Relaxed structures from a DFT study of interstitial H near the interface of HfO2/SiO2 on Si0.75Ge0.25(001) strained to Si

They can include metastable forms and reference structures, such as a clean host or a free molecule. Learned potentials proposed many of the starting structures, and made any amorphous part.

A periodic cell (Ge22H5Hf33O130Si100, charge -1), relaxed in HSE06:
290
Lattice="10.8885 0 0 0 10.8885 0 1.0626 -0.3853 38.1647" pbc="T T T"
O 2.8 2.757 0.092
O 8.313 8.091 0.146
Si 4.242 9.583 0.146
Si 9.46 9.238 0.242
Si 4.016 3.833 0.257
Si 2.056 7.125 0.332
Si 1.567 1.723 0.356
Si 7.188 6.955 0.434
H 5.354 10.645 0.42
Si 7.471 1.769 0.522
Si 9.098 3.536 0.522
Ge 2.789 0.005 1.495
Si 0.234 8.109 1.523
Si 5.636 2.727 1.628
Ge 5.523 8.151 1.57
Si 8.471 0.01 1.659
Si 3.041 5.49 1.652
Ge 10.921 2.732 1.779
Ge 8.28 5.361 1.761
Si 4.231 1.326 2.921
Ge 6.963 9.547 2.946
Ge 1.529 4.19 3.001
Si 9.79 6.766 2.974
Si 1.492 9.517 2.966
Si 6.878 4.058 3.142
Si 4.334 6.777 3.102
Si 9.736 1.258 3.181
Si 5.578 0.008 4.346
Ge 8.371 8.138 4.345
Si 2.894 8.178 4.345
Ge 2.908 2.709 4.353
Si 8.317 2.684 4.425
Si 0.178 5.483 4.442
Si 5.625 5.447 4.521
Si 0.235 10.817 4.476
Si 6.939 1.332 5.734
Si 1.55 6.838 5.741
Si 1.561 1.348 5.802
Si 4.229 4.08 5.782
Si 9.706 4.069 5.776
Si 7.02 6.805 5.824
Si 4.26 9.523 5.755
Si 9.713 9.495 5.771
Ge 8.325 -0.019 7.125
Ge 5.585 2.688 7.132
Si 2.944 0.019 7.155
Si 11.072 2.71 7.155
Si 8.387 5.449 7.167
Ge 2.881 5.463 7.153
Ge 11.047 8.124 7.16
Si 5.631 8.173 7.155
Si 9.709 1.347 8.515
Si 1.517 4.086 8.54
Ge 6.973 4.093 8.528
Si 4.294 6.799 8.535
Ge 1.546 9.546 8.531
Si 4.268 1.346 8.58
Si 9.703 6.775 8.592
Si 6.982 9.513 8.553
Si 5.667 0.006 9.925
Si 11.011 -0.018 9.897
Ge 8.334 2.678 9.94
Si 2.924 2.774 9.889
Si 5.607 5.447 9.93
Si 11.075 5.427 9.943
Ge 2.941 8.156 9.946
Si 8.338 8.163 9.93
Si 1.527 1.376 11.116
Si 4.285 4.094 11.344
Si 9.68 4.093 11.274
Si 1.541 6.787 11.319
Si 6.96 6.809 11.27
Si 4.351 9.542 11.28
Si 9.673 9.524 11.339
Si 6.978 1.321 11.389
Ge 2.934 0.09 12.495
Ge 11.034 2.637 12.534
Si 5.636 2.713 12.748
Si 2.961 5.518 12.692
Ge 8.31 5.458 12.676
Ge 5.663 8.168 12.737
Si 11.073 8.162 12.668
Si 8.317 -0.045 12.786
Ge 1.545 4.054 13.87
Si 1.623 9.576 13.864
Si 4.265 1.313 14.063
Si 9.746 1.297 14.057
Si 6.961 4.085 14.143
Si 9.719 6.832 14.062
Si 4.22 6.89 14.181
Ge 7.017 9.5 14.336
Si 2.62 2.484 15.219
Si 10.889 5.19 15.209
Si 0.529 0.161 15.285
Si 8.685 2.951 15.303
Si 3.242 8.753 15.335
Si 5.83 5.74 15.439
Si 5.035 10.397 15.377
Si 8.236 7.813 15.618
O 1.548 1.361 15.726
O 9.786 4.084 15.775
O 7.05 6.73 15.885
H 0.755 5.794 16.327
O 3.045 3.277 16.573
O 8.151 2.191 16.652
O 11.181 10.239 16.7
H 5.268 -0.067 16.788
O 2.469 8.647 16.816
O 5.121 5.379 16.866
O 8.888 8.051 17.118
Si 1.27 9.358 17.665
Si 2.582 3.367 18.113
O 6.466 3.527 18.077
Si 7.857 2.704 18.152
O 1.064 3.971 18.237
O 10.037 5.905 18.176
Si 5.308 4.634 18.274
Si 9.785 7.494 18.354
O 11.214 8.246 18.366
O 9.22 3.463 18.636
O 2.661 1.896 18.75
O 3.819 4.202 18.781
Si 10.497 4.479 18.806
O 1.951 10.256 18.831
O 7.474 1.483 19.116
O 5.933 5.56 19.451
Si 2.05 0.743 19.68
O 9.018 7.746 19.792
O 11.436 1.248 20.054
O 6.657 10.07 20.14
Si 7.524 0.541 20.411
O 10.71 4.702 20.38
O 9.113 0.244 20.627
O 2.912 0.569 21.029
Si 6.375 5.182 20.963
Si 10.38 1.019 21.226
O 7.814 4.527 21.248
Si 9.195 7.98 21.387
Hf 5.992 8.79 21.463
O 5.269 4.161 21.601
O 6.372 6.654 21.664
O 7.055 1.21 21.795
O 3.24 5.76 21.837
O 10.354 8.936 21.785
Hf 9.705 4.454 21.992
O 4.147 8.226 22.036
O 10.027 2.404 22.067
O 9.311 6.565 22.23
O 7.848 8.551 22.203
O 2.848 3.146 22.337
O 1.553 7.704 22.32
Si 3.879 4.37 22.361
O 11.036 0.272 22.506
Si 3.014 7.19 22.538
O 5.41 10.254 22.743
Hf 3.132 1.033 22.938
O 11.271 4.798 23.315
Hf 0.695 9.233 23.301
O 2.593 9.956 23.449
Hf 7.574 6.632 23.49
Hf 6.575 0.846 23.688
O 4.886 1.933 23.737
O 1.582 1.816 23.884
O 3.834 4.602 24.014
O 6.466 5.008 23.987
Hf 10.434 1.54 24.124
O 8.85 4.863 24.111
O 8.403 1.979 24.166
O 3.349 7.214 24.209
O 5.877 7.608 24.206
Hf 1.839 3.826 24.344
Hf 4.441 9.196 24.297
O 11.459 7.827 24.829
Hf 10.421 6.031 24.895
O 8.725 7.437 24.945
O 10.639 10.607 24.903
O 6.22 10.154 25.059
O 3.713 0.325 25.231
Hf 7.493 3.606 25.18
Hf 5.039 5.916 25.156
O 11.006 3.059 25.427
O 1.375 5.483 25.617
O 6.572 1.676 25.689
Hf 4.535 2.182 25.874
O 2.714 3.002 26.056
O 5.58 4.004 26.09
Hf 2.156 7.312 26.18
O 3.709 8.77 26.194
O 6.698 6.265 26.489
O 3.753 6.023 26.672
O 8.608 9.765 26.687
O 9.79 5.998 26.77
Hf 6.824 -0.247 26.924
Hf 8.303 7.577 26.95
O 1.46 0.767 27.018
O 1.284 9.116 27.04
Hf 10.528 10.422 26.962
O 7.986 3.753 27.069
Hf 3.02 10.464 27.084
O 9.932 1.451 27.209
Hf 0.943 2.705 27.337
O 4.697 0.89 27.509
O 6.505 8.821 27.725
Hf 6.515 4.917 28.064
O 1.95 6.901 28.233
O 9.977 7.934 28.186
O 7.265 1.141 28.343
O 10.39 3.914 28.358
Hf 8.878 2.498 28.546
O 2.248 3.787 28.483
O 4.916 3.679 28.63
Hf 3.384 5.467 28.666
O 8.028 6.175 28.703
Hf 9.961 5.855 28.92
O 5.225 6.395 29.006
O 2.776 9.72 29.043
O 10.628 10.326 29.034
Hf 0.835 8.507 29.15
Hf 5.604 1.883 29.376
O 0.932 1.869 29.51
O 7.307 3.468 29.572
Hf 5.774 8.332 29.561
O 5.418 10.49 29.814
O 3.737 1.511 30.054
O 11.076 6.93 30.271
O 9.283 1.875 30.425
Hf 2.363 2.973 30.373
O 2.907 5.1 30.543
O 7.387 8.199 30.535
Hf 10.903 0.484 30.749
Hf 3.624 10.37 30.693
O 9.554 4.66 30.899
O 4.421 8.486 31.055
O 0.9 9.354 31.051
O 5.854 2.505 31.405
Hf 7.938 3.244 31.571
O 1.949 0.848 31.755
O 1.067 3.686 31.819
Si 10.59 4.499 32.12
Si 7.726 8.395 32.102
O 3.511 3.382 32.23
O 7.076 4.922 32.244
Hf 11.176 7.866 32.331
O 9.886 0.095 32.43
O 2.411 7.21 32.423
O 9.186 7.835 32.35
O 7.48 9.941 32.465
Hf 2.528 5.187 32.645
Si 4.833 2.595 32.682
O 7.813 1.689 32.764
O 11.253 5.808 32.776
O 3.21 9.836 32.846
O 6.519 7.583 32.917
O 4.255 1.105 33.013
Si 8.416 0.238 33.081
O 4.74 5.953 33.109
Hf 4.067 7.954 33.144
Si 2.744 0.469 33.15
O 9.765 3.583 33.208
Si 6.388 5.935 33.263
O 5.428 3.296 34.021
O 11.18 8.707 34.114
O 1.915 0.771 34.458
O 2.464 5.214 34.594
O 8.267 0.057 34.694
O 7.196 5.831 34.667
Si 9.984 3.42 34.88
O 3.416 7.625 34.971
O 11.509 2.87 35.206
O 8.778 2.495 35.368
O 9.643 4.898 35.409
O 9.264 7.442 35.408
O 3.483 2.503 35.476
Si 1.948 1.936 35.602
Si 5.108 2.763 35.555
Si 8.494 6.038 35.641
Si 2.461 6.462 35.629
Si 10.754 8.119 35.554
Si 7.813 1.227 35.715
O 6.203 1.546 35.657
O 11.831 6.964 35.877
O 5.427 3.744 36.81
O 10.805 9.176 36.805
H 5.457 9.317 36.825
O 1.838 1.248 37.051
O 2.898 5.926 37.087
O 7.886 5.935 37.13
O 8.183 0.79 37.199
H 10.64 3.573 37.355
O 4.052 7.985 38.142

A periodic cell (Ge22H5Hf33O130Si100, charge -1), relaxed in HSE06:
290
Lattice="10.8885 0 0 0 10.8885 0 1.0626 -0.3853 38.1647" pbc="T T T"
O 2.645 2.914 0.071
Si 3.992 3.831 0.223
O 8.306 8.115 0.158
Si 9.478 9.24 0.247
H 4.91 1.323 0.296
Si 1.531 1.769 0.35
Si 1.994 7.046 0.336
Si 4.014 9.422 0.305
Si 7.186 6.974 0.439
Si 7.574 1.799 0.463
Si 9.127 3.606 0.524
Si 5.481 2.387 1.302
Si 0.222 8.096 1.546
Ge 2.767 0.074 1.578
Ge 5.56 8.209 1.634
Si 8.531 0.055 1.658
Si 3.098 5.508 1.666
Ge 10.914 2.765 1.812
Ge 8.192 5.35 1.814
Si 4.232 1.364 3
Ge 1.552 4.224 3.008
Si 9.752 6.756 2.978
Si 1.475 9.52 2.991
Ge 7.002 9.633 2.977
Si 6.749 3.953 3.085
Si 4.343 6.818 3.139
Si 9.733 1.307 3.226
Si 5.592 0.048 4.397
Ge 2.919 2.768 4.397
Si 8.294 2.752 4.423
Si 0.177 5.504 4.446
Si 2.899 8.211 4.378
Ge 8.378 8.166 4.358
Si 0.238 -0.035 4.496
Si 5.678 5.459 4.505
Si 1.575 1.38 5.823
Si 6.962 1.384 5.759
Si 4.254 4.146 5.797
Si 9.713 4.086 5.784
Si 7.018 6.837 5.836
Si 1.544 6.863 5.754
Si 9.715 9.53 5.787
Si 4.272 9.551 5.786
Ge 8.332 0.017 7.146
Ge 5.59 2.731 7.145
Si 2.956 0.054 7.175
Si 11.08 2.74 7.172
Ge 2.885 5.5 7.171
Si 8.4 5.481 7.169
Si 5.643 8.201 7.181
Ge 11.05 8.156 7.173
Si 9.721 1.378 8.534
Ge 6.984 4.13 8.539
Ge 1.554 9.577 8.544
Si 4.28 1.384 8.595
Si 1.527 4.114 8.555
Si 4.299 6.831 8.555
Si 9.708 6.804 8.603
Si 6.99 9.546 8.572
Si 5.677 0.041 9.94
Si 11.02 0.01 9.913
Si 2.934 2.805 9.904
Si 5.615 5.476 9.944
Si 8.346 8.192 9.943
Ge 8.341 2.71 9.952
Si 11.082 5.456 9.954
Ge 2.947 8.188 9.962
Si 1.538 1.405 11.129
Si 9.688 4.123 11.284
Si 1.547 6.815 11.331
Si 6.968 6.838 11.282
Si 4.36 9.574 11.292
Si 6.987 1.353 11.402
Si 4.296 4.122 11.358
Si 9.681 9.55 11.352
Ge 2.943 0.119 12.508
Ge 11.042 2.665 12.543
Si 2.968 5.544 12.702
Ge 8.317 5.486 12.687
Ge 5.67 8.198 12.747
Si 11.08 8.188 12.681
Si 8.325 -0.017 12.797
Si 5.644 2.74 12.764
Ge 1.552 4.08 13.88
Si 1.633 9.601 13.873
Si 4.274 1.338 14.077
Si 9.755 1.323 14.065
Si 9.726 6.856 14.075
Si 6.972 4.112 14.154
Si 4.229 6.916 14.188
Ge 7.024 9.527 14.347
Si 2.627 2.506 15.227
Si 10.898 5.214 15.22
Si 0.537 0.184 15.294
Si 8.695 2.975 15.311
Si 3.25 8.775 15.342
Si 5.837 5.764 15.446
Si 5.042 10.421 15.391
Si 8.241 7.837 15.627
O 1.554 1.384 15.739
O 9.796 4.107 15.79
O 7.053 6.758 15.898
H 0.764 5.819 16.338
O 3.053 3.3 16.58
O 8.157 2.21 16.656
O 11.187 10.257 16.707
H 5.274 -0.044 16.803
O 2.472 8.659 16.821
O 5.127 5.395 16.871
O 8.894 8.073 17.127
Si 1.275 9.372 17.669
Si 2.587 3.384 18.119
O 6.468 3.539 18.085
Si 7.86 2.718 18.156
O 1.068 3.985 18.242
O 10.041 5.92 18.18
Si 5.311 4.649 18.277
Si 9.79 7.509 18.358
O 11.219 8.262 18.373
O 9.223 3.478 18.644
O 2.669 1.912 18.754
O 3.823 4.219 18.789
Si 10.501 4.493 18.808
O 1.96 10.268 18.833
O 7.479 1.493 19.117
O 5.938 5.575 19.453
Si 2.058 0.756 19.678
O 9.02 7.754 19.796
O 11.443 1.26 20.052
O 6.664 10.075 20.137
Si 7.531 0.547 20.408
O 10.715 4.716 20.383
O 9.12 0.249 20.623
O 2.92 0.577 21.028
Si 6.379 5.188 20.963
Si 10.387 1.025 21.222
O 7.818 4.532 21.248
Si 9.196 7.985 21.39
Hf 5.997 8.793 21.457
O 5.273 4.165 21.598
O 6.376 6.658 21.667
O 7.061 1.212 21.794
O 3.242 5.762 21.833
O 10.355 8.941 21.79
Hf 9.708 4.457 21.99
O 4.153 8.227 22.038
O 10.032 2.408 22.066
O 9.314 6.57 22.233
O 7.849 8.555 22.206
O 2.852 3.148 22.334
O 1.558 7.708 22.315
Si 3.882 4.372 22.356
O 11.046 0.276 22.5
Si 3.017 7.192 22.534
O 5.414 10.256 22.739
Hf 3.137 1.034 22.935
O 11.276 4.8 23.312
Hf 0.701 9.236 23.298
O 2.599 9.958 23.447
Hf 7.577 6.633 23.49
Hf 6.579 0.845 23.685
O 4.891 1.933 23.736
O 1.587 1.816 23.883
O 3.838 4.604 24.009
O 6.469 5.007 23.983
Hf 10.439 1.54 24.118
O 8.854 4.863 24.109
O 8.407 1.978 24.163
O 3.351 7.214 24.206
O 5.88 7.606 24.209
Hf 1.844 3.827 24.34
Hf 4.446 9.195 24.293
O 11.465 7.826 24.826
Hf 10.426 6.031 24.891
O 8.73 7.436 24.945
O 10.643 10.606 24.896
O 6.228 10.15 25.053
O 3.72 0.322 25.231
Hf 7.497 3.604 25.174
Hf 5.043 5.914 25.152
O 11.009 3.059 25.422
O 1.379 5.481 25.615
O 6.576 1.673 25.686
Hf 4.54 2.179 25.872
O 2.718 3 26.052
O 5.585 4.001 26.086
Hf 2.161 7.31 26.175
O 3.715 8.768 26.191
O 6.703 6.26 26.485
O 3.757 6.02 26.668
O 8.615 9.759 26.684
O 9.794 5.992 26.766
Hf 6.83 -0.254 26.918
Hf 8.307 7.571 26.948
O 1.466 0.762 27.01
O 1.289 9.111 27.037
Hf 10.534 10.417 26.953
O 7.99 3.748 27.064
Hf 3.025 10.459 27.082
O 9.937 1.445 27.201
Hf 0.946 2.7 27.328
O 4.702 0.884 27.507
O 6.51 8.815 27.722
Hf 6.517 4.909 28.056
O 1.955 6.896 28.229
O 9.979 7.925 28.186
O 7.27 1.132 28.339
O 10.393 3.907 28.352
Hf 8.881 2.491 28.538
O 2.249 3.782 28.477
O 4.918 3.669 28.621
Hf 3.386 5.461 28.658
O 8.031 6.164 28.699
Hf 9.963 5.847 28.915
O 5.226 6.388 29.001
O 2.782 9.712 29.043
O 10.632 10.317 29.025
Hf 0.838 8.497 29.145
Hf 5.606 1.873 29.366
O 0.936 1.861 29.499
O 7.308 3.46 29.564
Hf 5.773 8.323 29.555
O 5.421 10.479 29.811
O 3.737 1.5 30.046
O 11.08 6.919 30.268
O 9.289 1.871 30.416
Hf 2.366 2.962 30.361
O 2.916 5.09 30.538
O 7.384 8.175 30.528
Hf 10.906 0.475 30.736
Hf 3.629 10.361 30.694
O 9.553 4.652 30.895
O 0.901 9.341 31.045
O 4.426 8.476 31.059
O 5.855 2.491 31.393
Hf 7.939 3.236 31.561
O 1.947 0.83 31.745
O 1.068 3.678 31.806
Si 10.591 4.491 32.114
Si 7.723 8.381 32.093
O 3.509 3.363 32.222
O 7.08 4.911 32.244
O 9.184 7.825 32.346
Hf 11.173 7.857 32.325
O 9.884 0.074 32.408
O 2.41 7.195 32.423
O 7.474 9.931 32.442
Hf 2.528 5.169 32.632
O 7.818 1.679 32.748
Si 4.831 2.57 32.667
O 11.255 5.798 32.771
O 6.519 7.573 32.917
O 3.199 9.814 32.853
O 4.25 1.077 32.987
Si 8.415 0.224 33.057
Si 2.734 0.45 33.143
O 4.743 5.937 33.103
Hf 4.062 7.935 33.141
O 9.773 3.581 33.208
Si 6.39 5.925 33.261
O 5.435 3.258 34.004
O 11.18 8.703 34.107
O 1.899 0.754 34.446
O 2.466 5.182 34.583
O 8.272 0.036 34.667
O 7.194 5.826 34.669
Si 9.993 3.418 34.879
O 3.428 7.585 34.981
O 11.519 2.867 35.205
O 8.794 2.482 35.355
O 9.634 4.889 35.419
O 9.265 7.439 35.406
O 3.499 2.44 35.459
Si 5.121 2.732 35.54
Si 10.758 8.112 35.547
Si 1.949 1.916 35.596
Si 8.491 6.037 35.643
Si 2.453 6.424 35.621
Si 7.849 1.202 35.705
O 6.239 1.533 35.662
O 11.829 6.945 35.852
O 5.399 3.745 36.771
O 10.825 9.158 36.806
O 1.82 1.223 37.044
O 2.838 5.862 37.089
O 7.874 5.967 37.132
O 8.298 0.729 37.159
H 5.701 9.585 37.239
H 10.715 3.659 37.378
O 3.981 7.911 38.007

A periodic cell (Ge22H5Hf33O130Si100, net moment 1 μB), relaxed in HSE06:
290
Lattice="10.8885 0 0 0 10.8885 0 1.0626 -0.3853 38.1647" pbc="T T T"
O 2.83 2.769 0.118
Si 4.048 3.848 0.249
O 8.31 8.142 0.165
Si 9.484 9.266 0.218
Si 2.059 7.057 0.309
Si 1.563 1.778 0.374
Si 7.179 7.011 0.413
Si 7.504 1.793 0.508
Si 9.111 3.582 0.506
Ge 2.823 0.059 1.527
Si 0.276 8.135 1.491
Si 5.682 2.763 1.625
Si 8.522 0.044 1.652
Si 3.08 5.491 1.665
Ge 5.568 8.171 1.69
Ge 10.921 2.79 1.798
Ge 8.282 5.403 1.757
Si 4.314 1.344 2.93
Ge 1.565 4.207 3.018
Si 9.83 6.786 2.954
Si 1.544 9.507 2.963
Ge 7.03 9.601 2.983
Si 4.343 6.774 3.147
Si 9.769 1.285 3.19
Si 6.916 4.078 3.154
Si 5.627 0.028 4.385
Ge 2.943 2.708 4.352
Si 8.349 2.701 4.441
Si 0.204 5.503 4.447
Ge 8.43 8.146 4.357
Si 2.92 8.185 4.378
Si 5.657 5.445 4.547
Si 0.279 10.831 4.465
Si 1.598 1.354 5.807
Si 6.978 1.359 5.764
Si 4.26 4.076 5.797
Si 9.739 4.087 5.785
Si 1.569 6.85 5.763
Si 7.055 6.819 5.828
Si 4.293 9.536 5.772
Si 9.763 9.514 5.78
Ge 8.367 -0.006 7.136
Si 2.975 0.031 7.169
Si 0.217 2.722 7.158
Ge 5.615 2.7 7.161
Ge 2.908 5.468 7.161
Si 8.418 5.463 7.178
Ge 11.078 8.14 7.184
Si 5.667 8.184 7.166
Si 9.745 1.361 8.526
Ge 7.005 4.111 8.545
Si 4.325 6.807 8.541
Si 4.296 1.354 8.598
Si 1.547 4.093 8.55
Si 9.73 6.788 8.606
Si 7.017 9.525 8.561
Ge 1.581 9.56 8.55
Si 5.699 0.013 9.936
Si 11.041 -0.006 9.911
Si 2.951 2.783 9.902
Si 5.635 5.459 9.944
Si 8.366 8.174 9.943
Ge 8.365 2.688 9.951
Si 11.102 5.435 9.951
Ge 2.974 8.163 9.957
Si 1.556 1.387 11.13
Si 9.708 4.104 11.285
Si 1.568 6.794 11.326
Si 6.987 6.82 11.283
Si 4.383 9.549 11.291
Si 9.701 9.534 11.35
Si 7.006 1.33 11.397
Si 4.313 4.104 11.355
Ge 2.964 0.097 12.503
Ge 11.059 2.646 12.546
Si 2.985 5.526 12.701
Ge 8.336 5.466 12.687
Si 11.099 8.168 12.675
Si 8.341 -0.038 12.796
Si 5.662 2.72 12.757
Ge 5.69 8.177 12.751
Ge 1.569 4.064 13.88
Si 1.65 9.582 13.868
Si 4.29 1.32 14.073
Si 9.769 1.305 14.065
Si 9.744 6.84 14.072
Si 6.985 4.092 14.151
Si 4.243 6.899 14.188
Ge 7.041 9.509 14.348
Si 2.642 2.49 15.227
Si 10.913 5.198 15.221
Si 0.55 0.163 15.289
Si 8.706 2.955 15.313
Si 3.263 8.76 15.344
Si 5.848 5.745 15.448
Si 5.058 10.404 15.389
Si 8.258 7.819 15.628
O 1.57 1.362 15.722
O 9.809 4.089 15.777
O 7.07 6.736 15.881
H 0.781 5.802 16.337
O 3.057 3.284 16.579
O 8.167 2.191 16.654
O 11.199 10.236 16.696
H 5.294 -0.056 16.798
O 2.483 8.646 16.817
O 5.135 5.385 16.869
O 8.905 8.057 17.123
Si 1.284 9.357 17.67
Si 2.59 3.371 18.121
O 6.473 3.525 18.065
Si 7.864 2.704 18.156
O 1.072 3.974 18.238
O 10.048 5.906 18.173
Si 5.319 4.633 18.276
Si 9.799 7.493 18.363
O 11.228 8.246 18.368
O 9.227 3.466 18.636
O 2.668 1.898 18.752
O 3.829 4.206 18.782
Si 10.505 4.48 18.811
O 1.965 10.259 18.828
O 7.478 1.483 19.117
O 5.946 5.555 19.452
Si 2.057 0.745 19.682
O 9.028 7.741 19.795
O 11.44 1.245 20.051
O 6.66 10.067 20.138
Si 7.527 0.537 20.412
O 10.713 4.704 20.384
O 9.117 0.24 20.623
O 2.917 0.567 21.03
Si 6.375 5.176 20.969
Si 10.384 1.015 21.224
O 7.814 4.522 21.255
Si 9.195 7.975 21.392
Hf 5.992 8.786 21.46
O 5.268 4.155 21.602
O 6.367 6.648 21.669
O 7.058 1.204 21.796
O 3.239 5.754 21.84
O 10.351 8.934 21.791
Hf 9.705 4.449 21.994
O 10.028 2.399 22.065
O 4.149 8.221 22.05
O 9.311 6.561 22.235
O 7.845 8.544 22.203
O 2.845 3.142 22.338
O 1.554 7.701 22.321
Si 3.878 4.364 22.362
O 11.043 0.269 22.504
Si 3.012 7.184 22.542
O 5.413 10.247 22.742
Hf 3.128 1.029 22.939
O 11.269 4.795 23.318
Hf 0.696 9.229 23.302
Hf 7.57 6.623 23.491
O 2.593 9.953 23.452
Hf 6.573 0.841 23.687
O 4.883 1.926 23.739
O 1.58 1.813 23.889
O 3.833 4.594 24.017
O 6.463 4.999 23.995
Hf 10.431 1.535 24.118
O 8.847 4.855 24.113
O 8.4 1.975 24.169
O 3.344 7.204 24.214
O 5.875 7.597 24.215
Hf 1.837 3.823 24.345
Hf 4.441 9.186 24.294
O 11.456 7.82 24.831
Hf 10.417 6.024 24.896
O 8.72 7.428 24.949
O 10.636 10.605 24.903
O 6.215 10.147 25.059
O 3.707 0.322 25.239
Hf 7.492 3.598 25.184
Hf 5.035 5.908 25.16
O 10.998 3.054 25.427
O 1.368 5.476 25.623
O 6.567 1.669 25.692
Hf 4.53 2.178 25.874
O 2.707 2.998 26.06
O 5.577 3.998 26.102
Hf 2.15 7.307 26.179
O 3.703 8.765 26.193
O 6.691 6.259 26.499
O 3.747 6.016 26.677
O 8.605 9.755 26.688
O 9.78 5.986 26.772
Hf 6.823 -0.254 26.919
Hf 8.296 7.568 26.95
O 1.454 0.762 27.028
O 1.277 9.11 27.042
Hf 10.524 10.417 26.958
O 7.979 3.743 27.079
Hf 3.016 10.46 27.081
O 9.925 1.444 27.213
Hf 0.932 2.7 27.328
O 4.687 0.89 27.517
O 6.498 8.816 27.73
Hf 6.505 4.907 28.067
O 1.936 6.889 28.235
O 9.971 7.921 28.188
O 7.255 1.128 28.349
O 10.381 3.902 28.368
Hf 8.867 2.487 28.548
O 2.236 3.773 28.489
O 4.903 3.672 28.641
Hf 3.374 5.457 28.661
O 8.021 6.161 28.713
Hf 9.953 5.846 28.913
O 5.211 6.389 29.015
O 2.769 9.704 29.044
O 10.618 10.315 29.038
Hf 0.828 8.498 29.144
Hf 5.589 1.869 29.371
O 0.918 1.855 29.529
O 7.292 3.452 29.578
Hf 5.762 8.327 29.559
O 5.398 10.476 29.821
O 3.724 1.497 30.068
O 11.061 6.924 30.279
O 9.263 1.857 30.436
Hf 2.351 2.959 30.371
O 2.888 5.093 30.545
O 7.374 8.204 30.54
Hf 3.602 10.357 30.695
Hf 10.889 0.472 30.751
O 9.54 4.635 30.92
O 4.409 8.473 31.068
O 0.902 9.344 31.051
O 5.85 2.48 31.414
Hf 7.925 3.225 31.567
O 1.94 0.83 31.775
O 1.06 3.672 31.832
Si 10.58 4.48 32.135
Si 7.712 8.395 32.105
O 3.508 3.374 32.23
O 7.07 4.908 32.252
Hf 11.159 7.849 32.308
O 9.877 0.08 32.444
O 2.397 7.198 32.431
O 9.17 7.834 32.364
O 7.464 9.938 32.488
Hf 2.514 5.172 32.626
Si 4.826 2.582 32.683
O 7.813 1.691 32.8
O 11.239 5.796 32.782
O 6.506 7.577 32.92
O 3.209 9.825 32.874
O 4.245 1.104 33.048
Si 8.409 0.232 33.093
O 4.732 5.939 33.111
Hf 4.056 7.94 33.129
Si 2.737 0.458 33.166
O 9.768 3.572 33.242
Si 6.379 5.928 33.258
O 5.425 3.29 34.023
O 11.192 8.693 34.103
O 1.917 0.769 34.483
O 2.443 5.183 34.588
O 8.262 0.048 34.715
O 7.187 5.834 34.67
Si 9.979 3.415 34.901
O 3.427 7.591 34.99
O 11.505 2.871 35.24
O 8.792 2.48 35.43
O 9.623 4.888 35.445
O 9.27 7.442 35.415
O 3.483 2.51 35.508
Si 10.764 8.114 35.536
Si 1.949 1.942 35.613
Si 5.107 2.766 35.55
Si 8.486 6.045 35.632
Si 2.45 6.43 35.61
Si 7.806 1.219 35.726
O 6.194 1.541 35.677
O 11.835 6.961 35.895
H 3.891 9.912 36.648
O 5.442 3.751 36.807
O 10.817 9.184 36.786
O 1.842 1.271 37.079
O 2.87 5.871 37.078
O 7.865 5.985 37.129
O 8.122 0.76 37.231
H 10.691 3.619 37.357
H 6.097 9.446 37.434
Si 4.664 9.361 37.796
O 4.202 7.819 38.049
